Relaxed structures: amorphous La0.8Si0.2O1.37N0.15 on 4H-SiC

The learned potential PET-MAD made the insulator by melting and quenching. DFT then relaxed each cell, the stacks only partly.

A periodic stack with two interfaces, and hydrogen caps where the channel is cut (C120H24La28N6O59Si127), relaxed in r2SCAN:
364
Lattice="9.2284 5.328 0 -9.2284 5.328 0 0 0 45.8667" pbc="T T T"
Si -4.627 2.701 0.015
Si 4.54 2.696 0.013
Si -6.151 5.348 0.031
Si 6.156 5.288 0.039
Si -1.477 7.977 0.081
Si 1.561 8.005 0.08
C -0.035 1.765 0.594
C -7.682 4.441 0.645
C -1.538 4.432 0.555
C 1.569 4.424 0.573
C -4.606 4.463 0.643
C -3.078 7.148 0.594
C 3.082 7.12 0.643
C 6.137 7.095 0.593
C -1.514 9.751 0.631
C 3.049 1.779 0.651
C 4.615 4.446 0.675
C 0.031 7.082 0.668
Si -3.077 1.776 2.497
Si -0.009 1.775 2.49
Si 3.069 1.778 2.519
Si -7.689 4.441 2.522
Si -4.611 4.443 2.516
Si -1.536 4.432 2.478
Si 1.545 4.434 2.487
Si 4.612 4.44 2.53
Si -3.078 7.116 2.506
Si 0.006 7.097 2.539
Si 3.078 7.106 2.524
Si -1.533 9.764 2.519
C -1.538 0.888 3.142
C 1.538 0.888 3.142
C -6.152 3.552 3.142
C -3.076 3.552 3.142
C 0 3.552 3.142
C 3.076 3.552 3.142
C 6.152 3.552 3.142
C -4.614 6.216 3.142
C -1.538 6.216 3.142
C 1.538 6.216 3.142
C 4.614 6.216 3.142
C 0 8.88 3.142
Si -1.538 0.888 5.036
Si 1.538 0.888 5.036
Si -6.152 3.552 5.036
Si -3.076 3.552 5.036
Si 0 3.552 5.036
Si 3.076 3.552 5.036
Si 6.152 3.552 5.036
Si -4.614 6.216 5.036
Si -1.538 6.216 5.036
Si 1.538 6.216 5.036
Si 4.614 6.216 5.036
Si 0 8.88 5.036
C -3.076 1.776 5.666
C 0 1.776 5.666
C 3.076 1.776 5.666
C -7.69 4.44 5.666
C -4.614 4.44 5.666
C -1.538 4.44 5.666
C 1.538 4.44 5.666
C 4.614 4.44 5.666
C 7.69 4.44 5.666
C -3.076 7.104 5.666
C 0 7.104 5.666
C 3.076 7.104 5.666
Si -3.076 1.776 7.554
Si 0 1.776 7.554
Si 3.076 1.776 7.554
Si -7.69 4.44 7.554
Si -4.614 4.44 7.554
Si -1.538 4.44 7.554
Si 1.538 4.44 7.554
Si 4.614 4.44 7.554
Si 7.69 4.44 7.554
Si -3.076 7.104 7.554
Si 0 7.104 7.554
Si 3.076 7.104 7.554
C 0 0 8.178
C -4.614 2.664 8.178
C -1.538 2.664 8.178
C 1.538 2.664 8.178
C 4.614 2.664 8.178
C -6.152 5.328 8.178
C -3.076 5.328 8.178
C 0 5.328 8.178
C 3.076 5.328 8.178
C 6.152 5.328 8.178
C -1.538 7.992 8.178
C 1.538 7.992 8.178
Si 0 0 10.071
Si -4.614 2.664 10.071
Si -1.538 2.664 10.071
Si 1.538 2.664 10.071
Si 4.614 2.664 10.071
Si -6.152 5.328 10.071
Si -3.076 5.328 10.071
Si 0 5.328 10.071
Si 3.076 5.328 10.071
Si 6.152 5.328 10.071
Si -1.538 7.992 10.071
Si 1.538 7.992 10.071
C -3.076 1.776 10.702
C 0 1.776 10.702
C 3.076 1.776 10.702
C -7.69 4.44 10.702
C -4.614 4.44 10.702
C -1.538 4.44 10.702
C 1.538 4.44 10.702
C 4.614 4.44 10.702
C 7.69 4.44 10.702
C -3.076 7.104 10.702
C 0 7.104 10.702
C 3.076 7.104 10.702
H -3.076 1.776 11.772
H 0 1.776 11.772
H 3.076 1.776 11.772
H -7.69 4.44 11.772
H -4.614 4.44 11.772
H -1.538 4.44 11.772
H 1.538 4.44 11.772
H 4.614 4.44 11.772
H 7.69 4.44 11.772
H -3.076 7.104 11.772
H 0 7.104 11.772
H 3.076 7.104 11.772
H -3.076 1.776 15.632
H 0 1.776 15.632
H 3.076 1.776 15.632
H -7.69 4.44 15.632
H -4.614 4.44 15.632
H -1.538 4.44 15.632
H 1.538 4.44 15.632
H 4.614 4.44 15.632
H 7.69 4.44 15.632
H -3.076 7.104 15.632
H 0 7.104 15.632
H 3.076 7.104 15.632
C -3.076 1.776 16.702
C 0 1.776 16.702
C 3.076 1.776 16.702
C -7.69 4.44 16.702
C -4.614 4.44 16.702
C -1.538 4.44 16.702
C 1.538 4.44 16.702
C 4.614 4.44 16.702
C 7.69 4.44 16.702
C -3.076 7.104 16.702
C 0 7.104 16.702
C 3.076 7.104 16.702
Si 0 0 17.333
Si -4.614 2.664 17.333
Si -1.538 2.664 17.333
Si 1.538 2.664 17.333
Si 4.614 2.664 17.333
Si -6.152 5.328 17.333
Si -3.076 5.328 17.333
Si 0 5.328 17.333
Si 3.076 5.328 17.333
Si 6.152 5.328 17.333
Si -1.538 7.992 17.333
Si 1.538 7.992 17.333
C 0 0 19.227
C -4.614 2.664 19.227
C -1.538 2.664 19.227
C 1.538 2.664 19.227
C 4.614 2.664 19.227
C -6.152 5.328 19.227
C -3.076 5.328 19.227
C 0 5.328 19.227
C 3.076 5.328 19.227
C 6.152 5.328 19.227
C -1.538 7.992 19.227
C 1.538 7.992 19.227
Si -3.076 1.776 19.85
Si 0 1.776 19.85
Si 3.076 1.776 19.85
Si -7.69 4.44 19.85
Si -4.614 4.44 19.85
Si -1.538 4.44 19.85
Si 1.538 4.44 19.85
Si 4.614 4.44 19.85
Si 7.69 4.44 19.85
Si -3.076 7.104 19.85
Si 0 7.104 19.85
Si 3.076 7.104 19.85
C -3.076 1.776 21.738
C 0 1.776 21.738
C 3.076 1.776 21.738
C -7.69 4.44 21.738
C -4.614 4.44 21.738
C -1.538 4.44 21.738
C 1.538 4.44 21.738
C 4.614 4.44 21.738
C 7.69 4.44 21.738
C -3.076 7.104 21.738
C 0 7.104 21.738
C 3.076 7.104 21.738
Si -1.538 0.888 22.369
Si 1.538 0.888 22.369
Si -6.152 3.552 22.369
Si -3.076 3.552 22.369
Si 0 3.552 22.369
Si 3.076 3.552 22.369
Si 6.152 3.552 22.369
Si -4.614 6.216 22.369
Si -1.538 6.216 22.369
Si 1.538 6.216 22.369
Si 4.614 6.216 22.369
Si 0 8.88 22.369
C -1.538 0.888 24.262
C 1.538 0.888 24.262
C -6.152 3.552 24.262
C -3.076 3.552 24.262
C 0 3.552 24.262
C 3.076 3.552 24.262
C 6.152 3.552 24.262
C -4.614 6.216 24.262
C -1.538 6.216 24.262
C 1.538 6.216 24.262
C 4.614 6.216 24.262
C 0 8.88 24.262
Si -1.554 4.431 24.846
Si -0.002 7.113 24.815
Si -0.004 1.762 24.927
Si 3.071 1.776 24.935
Si 1.549 4.436 24.85
Si 4.618 4.441 24.895
Si 7.689 4.441 24.904
Si -4.621 4.452 24.909
Si -3.087 7.108 24.891
Si 3.089 7.102 24.889
Si 6.152 7.098 24.905
Si 1.544 9.763 24.931
C -0.006 7.101 26.691
C -0.022 1.758 26.836
C -1.567 4.422 26.77
C 1.54 4.445 26.805
C 4.616 4.434 26.763
C -4.62 4.472 26.792
C -3.084 7.109 26.753
C 3.098 7.085 26.76
C 6.14 7.102 26.783
C -1.53 9.754 26.785
C 3.054 1.804 26.853
Si -0.032 5.326 26.948
C 1.545 9.732 26.853
Si -4.617 2.7 27.395
Si 3.122 5.326 27.423
Si 6.155 5.31 27.4
Si -3.09 5.366 27.427
Si 1.551 7.904 27.386
Si -1.542 7.964 27.369
Si -1.579 2.646 27.466
Si 1.48 2.669 27.484
Si 4.643 2.684 27.451
Si -6.15 5.348 27.492
Si -0.007 10.617 27.489
O -4.668 2.77 29.015
O 6.144 5.264 29.024
O -2.977 5.41 29.028
O 1.463 7.562 28.975
O -1.374 7.819 28.957
O -1.667 2.748 29.08
O 4.753 2.749 29.073
O 1.336 2.872 29.117
O 3.1 5.256 29.07
O -6.188 5.441 29.13
O 0.015 10.576 29.131
La 0.927 5.384 30.212
La 4.678 6.449 30.429
La 1.66 9.279 30.511
La 3.123 2.093 30.606
La -2.421 8.752 30.625
La -0.541 1.655 30.726
La -3.148 4.811 31.101
N -0.8 4.662 31.613
O 6.662 5.838 31.598
O -0.333 8.531 31.594
O -7.622 5.973 31.736
O -5.063 3.355 31.766
O -4.064 6.966 31.844
O 2.267 6.925 31.899
O 1.692 3.736 31.961
Si 0.192 3.853 32.786
Si 3.287 7.842 32.838
N -0.415 2.304 33.254
La 0.138 7.369 33.514
O 4.26 6.823 33.678
La 6.737 6.133 33.897
O 2.402 8.719 33.885
O 0.493 4.921 34.031
La 1.124 0.685 34.103
O -1.976 6.937 34.186
La -4.168 6.981 34.282
O -0.694 10.022 34.465
O 5.397 4.069 34.731
O -3.768 4.737 34.722
La 3.038 4.888 34.806
O 2.549 2.587 35.377
La -1.512 4.847 35.633
O -2.666 2.194 35.834
La -4.853 2.987 35.798
O -0.017 7.107 35.989
La -1.709 8.683 36.148
O 0.879 1.103 36.657
Si 1.549 2.594 36.706
O 0.319 3.663 36.725
N 3.145 5.994 36.752
O -3.014 6.582 36.774
O -6.006 3.769 37.668
La 1.408 7.398 37.733
La -1.6 1.367 37.789
O -0.372 9.58 37.897
O 2.331 2.806 38.136
Si -3.036 7.085 38.317
O -3.237 8.738 38.285
O -2.017 3.578 38.532
La 4.014 4.796 38.646
La -7.395 5.512 38.817
O 5.463 6.6 38.847
O -1.596 6.861 39.025
O -4.344 6.441 39.097
La -4.12 3.501 39.375
La 0.174 3.815 39.442
O -0.071 1.271 39.63
O 1.538 5.921 39.773
La -1.089 9.013 40.012
N 1.418 8.677 40.152
Si -4.763 6.862 40.689
O 4.114 3.113 40.936
O -6.013 5.842 40.909
Si 1.559 7.167 40.888
O -3.418 6.485 41.518
O -3.853 3.306 41.607
N 0.024 3.537 41.643
O 7.01 4.947 41.624
O 2.886 6.854 41.775
O 0.209 7.134 41.984
La -0.311 1.307 42.547
La -6.05 4.058 42.647
La -1.936 4.605 42.622
La 5.134 6.495 42.739
La 2.044 4.141 42.797
La -3.147 8.388 42.95
Si 0.198 7.069 43.651
O -1.685 2.591 44.095
N 0.126 5.467 44.098
O 1.376 2.552 44.196
O -4.71 2.774 44.245
O -3.131 5.533 44.242
O 3.297 5.459 44.23
O -1.18 7.858 44.223
O 1.451 7.958 44.241
O 0.04 10.565 44.217
O 4.366 2.813 44.259
O 6.177 5.15 44.28
O -6.198 5.377 44.286
Si -1.574 2.639 45.77
Si 1.507 2.62 45.833
Si 0.033 5.307 45.826
Si 0.017 10.637 45.834
Si -3.092 5.369 45.851
Si 3.132 5.356 45.855

A periodic stack with two interfaces, and hydrogen caps where the channel is cut (C120H24La28N6O59Si127), relaxed in r2SCAN:
364
Lattice="9.2284 5.328 0 -9.2284 5.328 0 0 0 46.142" pbc="T T T"
Si 1.526 2.647 0.043
Si -1.591 2.667 0.009
Si 6.174 5.335 0.021
Si -6.198 5.389 -0.004
C -3.08 7.126 0.538
C 1.544 4.442 0.595
C -4.637 4.475 0.564
C -1.548 4.46 0.557
C 4.622 4.456 0.609
C 0.005 7.109 0.582
C 3.077 7.117 0.594
C 6.121 7.118 0.63
Si 0.001 10.63 0.595
C -0.035 1.775 0.688
C 3.065 1.799 0.665
C -7.675 4.436 0.707
C -1.541 9.734 0.666
Si 3.085 1.783 2.519
Si -1.547 4.449 2.472
Si 1.547 4.446 2.488
Si 4.61 4.445 2.491
Si -4.612 4.45 2.471
Si -3.074 7.101 2.457
Si -0.001 7.096 2.478
Si 3.078 7.099 2.483
Si 6.135 7.111 2.503
Si -0.007 1.79 2.587
Si -7.672 4.429 2.591
Si -1.552 9.748 2.575
C -1.538 0.888 3.142
C 1.538 0.888 3.142
C -6.152 3.552 3.142
C -3.076 3.552 3.142
C 0 3.552 3.142
C 3.076 3.552 3.142
C 6.152 3.552 3.142
C -4.614 6.216 3.142
C -1.538 6.216 3.142
C 1.538 6.216 3.142
C 4.614 6.216 3.142
C 0 8.88 3.142
Si -1.538 0.888 5.036
Si 1.538 0.888 5.036
Si -6.152 3.552 5.036
Si -3.076 3.552 5.036
Si 0 3.552 5.036
Si 3.076 3.552 5.036
Si 6.152 3.552 5.036
Si -4.614 6.216 5.036
Si -1.538 6.216 5.036
Si 1.538 6.216 5.036
Si 4.614 6.216 5.036
Si 0 8.88 5.036
C -3.076 1.776 5.666
C 0 1.776 5.666
C 3.076 1.776 5.666
C -7.69 4.44 5.666
C -4.614 4.44 5.666
C -1.538 4.44 5.666
C 1.538 4.44 5.666
C 4.614 4.44 5.666
C 7.69 4.44 5.666
C -3.076 7.104 5.666
C 0 7.104 5.666
C 3.076 7.104 5.666
Si -3.076 1.776 7.554
Si 0 1.776 7.554
Si 3.076 1.776 7.554
Si -7.69 4.44 7.554
Si -4.614 4.44 7.554
Si -1.538 4.44 7.554
Si 1.538 4.44 7.554
Si 4.614 4.44 7.554
Si 7.69 4.44 7.554
Si -3.076 7.104 7.554
Si 0 7.104 7.554
Si 3.076 7.104 7.554
C 0 0 8.178
C -4.614 2.664 8.178
C -1.538 2.664 8.178
C 1.538 2.664 8.178
C 4.614 2.664 8.178
C -6.152 5.328 8.178
C -3.076 5.328 8.178
C 0 5.328 8.178
C 3.076 5.328 8.178
C 6.152 5.328 8.178
C -1.538 7.992 8.178
C 1.538 7.992 8.178
Si 0 0 10.071
Si -4.614 2.664 10.071
Si -1.538 2.664 10.071
Si 1.538 2.664 10.071
Si 4.614 2.664 10.071
Si -6.152 5.328 10.071
Si -3.076 5.328 10.071
Si 0 5.328 10.071
Si 3.076 5.328 10.071
Si 6.152 5.328 10.071
Si -1.538 7.992 10.071
Si 1.538 7.992 10.071
C -3.076 1.776 10.702
C 0 1.776 10.702
C 3.076 1.776 10.702
C -7.69 4.44 10.702
C -4.614 4.44 10.702
C -1.538 4.44 10.702
C 1.538 4.44 10.702
C 4.614 4.44 10.702
C 7.69 4.44 10.702
C -3.076 7.104 10.702
C 0 7.104 10.702
C 3.076 7.104 10.702
H -3.076 1.776 11.772
H 0 1.776 11.772
H 3.076 1.776 11.772
H -7.69 4.44 11.772
H -4.614 4.44 11.772
H -1.538 4.44 11.772
H 1.538 4.44 11.772
H 4.614 4.44 11.772
H 7.69 4.44 11.772
H -3.076 7.104 11.772
H 0 7.104 11.772
H 3.076 7.104 11.772
H -3.076 1.776 15.632
H 0 1.776 15.632
H 3.076 1.776 15.632
H -7.69 4.44 15.632
H -4.614 4.44 15.632
H -1.538 4.44 15.632
H 1.538 4.44 15.632
H 4.614 4.44 15.632
H 7.69 4.44 15.632
H -3.076 7.104 15.632
H 0 7.104 15.632
H 3.076 7.104 15.632
C -3.076 1.776 16.702
C 0 1.776 16.702
C 3.076 1.776 16.702
C -7.69 4.44 16.702
C -4.614 4.44 16.702
C -1.538 4.44 16.702
C 1.538 4.44 16.702
C 4.614 4.44 16.702
C 7.69 4.44 16.702
C -3.076 7.104 16.702
C 0 7.104 16.702
C 3.076 7.104 16.702
Si 0 0 17.333
Si -4.614 2.664 17.333
Si -1.538 2.664 17.333
Si 1.538 2.664 17.333
Si 4.614 2.664 17.333
Si -6.152 5.328 17.333
Si -3.076 5.328 17.333
Si 0 5.328 17.333
Si 3.076 5.328 17.333
Si 6.152 5.328 17.333
Si -1.538 7.992 17.333
Si 1.538 7.992 17.333
C 0 0 19.227
C -4.614 2.664 19.227
C -1.538 2.664 19.227
C 1.538 2.664 19.227
C 4.614 2.664 19.227
C -6.152 5.328 19.227
C -3.076 5.328 19.227
C 0 5.328 19.227
C 3.076 5.328 19.227
C 6.152 5.328 19.227
C -1.538 7.992 19.227
C 1.538 7.992 19.227
Si -3.076 1.776 19.85
Si 0 1.776 19.85
Si 3.076 1.776 19.85
Si -7.69 4.44 19.85
Si -4.614 4.44 19.85
Si -1.538 4.44 19.85
Si 1.538 4.44 19.85
Si 4.614 4.44 19.85
Si 7.69 4.44 19.85
Si -3.076 7.104 19.85
Si 0 7.104 19.85
Si 3.076 7.104 19.85
C -3.076 1.776 21.738
C 0 1.776 21.738
C 3.076 1.776 21.738
C -7.69 4.44 21.738
C -4.614 4.44 21.738
C -1.538 4.44 21.738
C 1.538 4.44 21.738
C 4.614 4.44 21.738
C 7.69 4.44 21.738
C -3.076 7.104 21.738
C 0 7.104 21.738
C 3.076 7.104 21.738
Si -1.538 0.888 22.369
Si 1.538 0.888 22.369
Si -6.152 3.552 22.369
Si -3.076 3.552 22.369
Si 0 3.552 22.369
Si 3.076 3.552 22.369
Si 6.152 3.552 22.369
Si -4.614 6.216 22.369
Si -1.538 6.216 22.369
Si 1.538 6.216 22.369
Si 4.614 6.216 22.369
Si 0 8.88 22.369
C -1.538 0.888 24.262
C 1.538 0.888 24.262
C -6.152 3.552 24.262
C -3.076 3.552 24.262
C 0 3.552 24.262
C 3.076 3.552 24.262
C 6.152 3.552 24.262
C -4.614 6.216 24.262
C -1.538 6.216 24.262
C 1.538 6.216 24.262
C 4.614 6.216 24.262
C 0 8.88 24.262
Si -4.61 4.457 24.837
Si 3.068 7.091 24.813
Si 6.161 7.086 24.822
Si 0.008 1.78 24.926
Si 3.065 1.781 24.89
Si -7.7 4.449 24.894
Si -1.536 4.447 24.925
Si 1.531 4.425 24.914
Si 4.619 4.422 24.888
Si -3.053 7.1 24.931
Si -1.543 9.762 24.936
Si 0.004 7.107 24.955
C -4.61 4.454 26.75
C 3.093 7.072 26.69
C 6.144 7.061 26.711
C 0.001 1.775 26.824
C 3.072 1.774 26.757
C -1.548 4.431 26.819
C 1.526 4.412 26.797
C 4.615 4.396 26.765
C 7.678 4.443 26.843
C -7.693 4.46 26.772
C -3.026 7.085 26.827
Si -4.604 2.667 26.874
C 0.049 7.108 26.899
Si -6.166 5.339 27.349
Si 3.074 5.283 27.346
Si -4.59 7.943 27.347
Si -1.57 2.639 27.385
Si 1.646 8.04 27.408
Si 1.544 2.649 27.515
Si -3.06 5.31 27.55
Si 0.002 5.284 27.495
Si 6.109 5.296 27.454
Si 9.22 5.329 27.478
Si -1.504 8.011 27.576
O -1.898 2.494 28.947
O 3.114 5.394 28.943
O -6.011 5.442 28.996
O -4.622 7.75 29.004
O 2.109 8.143 28.968
O -0.044 5.181 29.123
O -9.185 5.302 29.094
O 5.923 5.408 29.077
O 1.624 2.621 29.158
N -3.317 5.264 29.236
O -1.407 8.114 29.205
Si -4.641 6.172 29.732
La 4.524 7.41 29.924
La 0.614 7.122 30.397
La 3.32 3.818 30.62
La -1.153 3.54 30.731
La 7.503 4.91 30.831
La -7.717 5.947 30.877
O 3.063 6.405 31.283
N -5.178 6.534 31.282
O -0.551 1.403 31.453
O -3.306 2.486 31.543
O 0.336 9.195 31.686
O 1.692 3.197 32.294
O 5.092 4.053 32.381
N 0.399 6.19 32.582
O -2.016 4.832 32.656
La -3.562 6.857 32.886
Si -0.697 5.339 33.492
La 2.885 6.104 33.48
O 7.292 4.239 33.733
Si 1.247 2.952 33.823
La -3.614 3.17 33.778
Si 5.636 4.457 33.932
La 0.193 8.289 33.92
O 3.289 8.509 33.871
O -0.047 3.95 34.22
O 0.955 1.441 34.255
N 5.222 6.004 34.46
O -4.147 5.464 34.566
O -1.288 6.319 34.669
O 2.395 3.569 34.864
N 5.14 3.158 34.981
La -6.41 5.177 35.218
La 7.904 6.052 35.384
O 1.721 6.828 35.425
O 0.524 9.757 35.688
Si 3.713 3.262 35.92
O -2.626 2.689 35.999
La -2.946 6.65 36.435
La 0.839 5.127 36.686
La 4.021 6.925 36.729
O -5.634 7.133 36.691
O 3.465 4.509 36.932
O -6.028 3.867 37.04
O -0.775 6.933 37.392
O 7.485 5.565 37.507
La 0.934 8.647 37.695
O 1.982 6.606 38.22
La -2.256 2.792 38.269
O -0.433 4.224 38.353
O -3.254 4.98 38.384
O -3.29 7.666 38.815
O 5.049 6.488 38.88
La -5.167 5.974 39.155
La 6.44 4.524 39.265
La -1.355 6.087 39.483
O -7.333 4.831 39.564
O -0.409 8.862 39.937
O -0.321 0.847 40.025
La 3.016 5.883 40.151
Si 0.543 10.101 40.44
O -1.889 3.046 40.765
Si -0.985 1.784 41.194
O -4.751 5.9 41.443
N 4.387 4.289 41.589
O 1.142 5.25 41.636
O 3.116 7.47 41.839
O -1.554 6.425 41.864
O 7.365 6.033 42.044
O 0.865 9.945 42.039
O 0.182 2.312 42.194
La -3.442 7.546 42.737
La -5.786 4.233 42.832
La 0.588 7.234 42.764
La 2.361 3.669 42.908
La -1.415 4.325 42.965
La 5.057 6.152 42.97
La -0.201 0.598 43.816
O -4.604 2.745 44.433
O 3.153 5.34 44.441
O -3.111 5.373 44.356
O 0.095 5.361 44.429
O -1.437 8.068 44.384
O -1.522 2.536 44.532
O 4.398 2.704 44.479
O 1.586 8.247 44.527
O 1.299 2.459 44.603
O 6.457 5.287 44.575
O -6.508 5.454 44.555
Si -3.105 5.357 46.004
Si -1.516 7.979 46.007
Si -4.631 2.698 46.066
Si 4.574 2.687 46.094
Si 0.024 5.337 46.073
Si 3.093 5.344 46.074
Si 1.547 8.01 46.123
